Relaxed point defects in BiCs3O (Cm)

Each is one defect in a periodic cell, named by the atoms that it adds and removes. Nearby atoms may have rearranged, and its site needn't be the most stable one. Unless it was free, the lattice is the bulk crystal's, which may come from another functional.

One interstitial H atom (Bi12Cs36HO12, charge +1), loosely relaxed in r2SCAN+rVV10:
61
Lattice="0 13.2181 0 -14.2266 3.3045 0.1433 -3.1318 6.6091 12.7566" pbc="T T T"
Cs -9.721 3.1 0.738
Cs -12.2 6.591 0.668
Cs -12.23 13.204 0.711
Cs -9.736 10.008 0.828
O -0.534 1.532 1.19
O -0.516 5.066 1.162
O -0.506 8.11 1.208
O -0.526 11.709 1.229
Cs -7.63 6.572 1.38
Cs -7.513 13.186 1.431
Bi -5.28 3.323 2.285
Bi -5.288 9.869 2.261
Cs -2.954 6.594 2.351
Cs -2.976 13.222 2.395
H -10.283 5.318 2.946
Cs -0.851 3.313 3.237
Cs -0.865 9.908 3.246
Cs -12.823 9.969 3.469
Cs -12.803 16.486 3.47
Bi -10.514 6.663 4.226
Bi -10.423 13.216 4.165
Cs -8.35 9.931 4.767
Cs -8.377 16.555 4.754
Cs -6.123 6.648 4.907
Cs -6.244 13.265 4.952
Cs -3.886 9.923 6.091
Cs -3.904 16.513 6.116
Bi -1.686 6.586 6.213
Bi -1.708 13.226 6.227
O -13.859 9.854 6.37
O -13.883 16.535 6.369
Cs -13.774 13.232 7.044
Cs -13.777 6.598 7.107
Cs -11.34 16.408 7.329
O -2.044 8.123 7.545
Cs -11.349 10.09 7.458
O -2.073 5.081 7.573
O -2.06 11.697 7.569
O -2.068 14.734 7.591
Cs -9.107 6.557 7.819
Cs -9.05 13.231 7.772
Bi -6.846 9.872 8.588
Bi -6.832 16.526 8.633
Cs -4.513 6.611 8.766
Cs -4.526 13.195 8.756
Cs -2.399 16.518 9.634
Cs -16.571 13.209 9.752
Cs -14.425 9.899 9.883
Cs -14.38 16.532 9.878
Bi -11.997 13.193 10.507
Bi -11.997 19.849 10.555
Cs -9.927 16.523 11.126
Cs -9.841 9.919 11.16
Cs -7.846 13.265 11.332
Cs -7.836 19.823 11.376
Cs -5.489 9.91 12.45
Cs -5.468 16.518 12.479
Bi -3.29 6.605 12.618
Bi -3.269 13.214 12.595
O -15.467 9.929 12.809
O -15.447 16.5 12.788

One interstitial H atom (Bi12Cs36HO12, charge -1), relaxed in r2SCAN+rVV10:
61
Lattice="0 13.2181 0 -14.2266 3.3045 0.1433 -3.1318 6.6091 12.7566" pbc="T T T"
O -12.079 3.241 0.37
Cs -12.107 6.414 0.639
Cs -12.239 13.085 0.811
Cs -9.832 9.833 0.94
Cs -9.561 2.771 0.977
O -0.651 8.05 1.137
O -0.386 1.432 1.196
O -0.555 4.986 1.157
O -0.398 11.609 1.262
Cs -7.793 6.466 1.449
Cs -7.381 12.909 1.455
Bi -5.239 9.629 2.22
Cs -2.929 13.153 2.191
Bi -5.396 3.274 2.311
Cs -2.915 6.422 2.462
Cs -0.999 9.829 3.203
Cs -14.858 6.489 3.366
Cs -12.918 9.938 3.44
Cs -12.748 16.404 3.489
Bi -10.606 6.766 4.197
Bi -10.353 13.15 4.201
Cs -8.614 16.655 4.743
Cs -8.228 9.927 4.799
Cs -6.267 6.528 4.97
Cs -6.309 13.589 5.02
Cs -4.047 9.954 6.102
Bi -1.79 13.277 6.247
Cs -3.835 16.633 6.154
O -14.051 10.097 6.323
Bi -1.866 6.681 6.365
O -13.975 16.43 6.445
Cs -13.781 6.718 7.11
Cs -11.424 10.238 7.067
Cs -13.961 13.298 7.096
Cs -11.428 16.486 7.393
O -2.28 11.772 7.58
O -2.079 14.809 7.603
Cs -9.347 6.764 7.684
O -2.213 8.216 7.697
O -2.045 5.164 7.752
Cs -9.081 13.267 7.873
Bi -6.953 16.607 8.445
Bi -6.898 9.984 8.688
Cs -4.63 13.366 8.778
Cs -4.632 6.586 9.087
Cs -2.652 10.018 9.673
Cs -14.47 16.467 9.914
Cs -16.452 19.837 9.886
Cs -14.408 10.023 10.029
Bi -12.029 13.261 10.494
Bi -12.19 19.748 10.63
Cs -10.068 9.904 11.038
Cs -9.933 16.471 11.149
Cs -8.082 19.845 11.104
Cs -7.926 13.112 11.585
H -5.556 19.75 12.08
Cs -5.482 16.669 12.348
Cs -5.544 9.62 12.526
Bi -3.347 13.128 12.577
O -15.524 16.518 12.782
Bi -17.281 23.017 12.798

One interstitial H atom (Bi12Cs36HO12, atomic moments summing to 0.3 μB), loosely relaxed in r2SCAN+rVV10:
61
Lattice="0 13.2181 0 -14.2266 3.3045 0.1433 -3.1318 6.6091 12.7566" pbc="T T T"
Cs -12.255 6.594 0.73
Cs -12.219 13.193 0.701
Cs -9.744 3.188 0.867
Cs -9.776 9.927 0.885
O -0.595 1.519 1.175
O -0.541 5.067 1.231
O -0.512 11.696 1.217
Cs -7.551 6.572 1.334
O -0.509 8.116 1.269
Cs -7.564 13.18 1.381
Bi -5.317 9.912 2.228
Bi -5.303 3.253 2.257
Cs -2.974 13.163 2.376
Cs -3.014 6.636 2.464
Cs -1.082 3.292 3.232
Cs -14.987 13.224 3.432
Cs -12.818 16.605 3.494
Cs -12.831 9.845 3.567
H -12.33 6.624 3.942
Bi -10.374 6.618 4.143
Bi -10.461 13.243 4.149
Cs -8.364 9.989 4.79
Cs -8.352 16.487 4.793
Cs -6.277 6.644 4.921
Cs -6.185 13.253 4.888
Cs -3.879 9.847 6.061
Cs -3.922 16.584 6.115
Bi -1.613 6.587 6.219
Bi -1.686 13.218 6.219
O -13.862 16.542 6.412
O -13.767 9.879 6.518
Cs -13.721 6.614 7.016
Cs -13.743 13.173 7.069
Cs -11.256 9.959 7.442
Cs -11.326 16.353 7.356
O -2.012 5.073 7.578
O -1.998 8.126 7.556
O -2.066 11.689 7.555
O -2.085 14.736 7.559
Cs -9.049 13.181 7.746
Cs -9.152 6.557 7.832
Bi -6.823 9.887 8.625
Cs -4.481 6.596 8.668
Bi -6.848 16.496 8.67
Cs -4.493 13.204 8.755
Cs -2.358 9.894 9.594
Cs -16.558 19.834 9.754
Cs -14.375 9.926 9.864
Cs -14.39 16.526 9.872
Bi -11.973 13.246 10.507
Bi -12.026 19.858 10.543
Cs -9.883 9.941 11.181
Cs -9.946 16.572 11.156
Cs -7.813 13.32 11.29
Cs -7.78 19.851 11.321
Cs -5.507 9.939 12.442
Cs -5.457 16.507 12.503
Bi -3.28 6.601 12.613
Bi -3.308 13.212 12.66
O -15.46 9.972 12.846
O -15.483 16.49 12.789
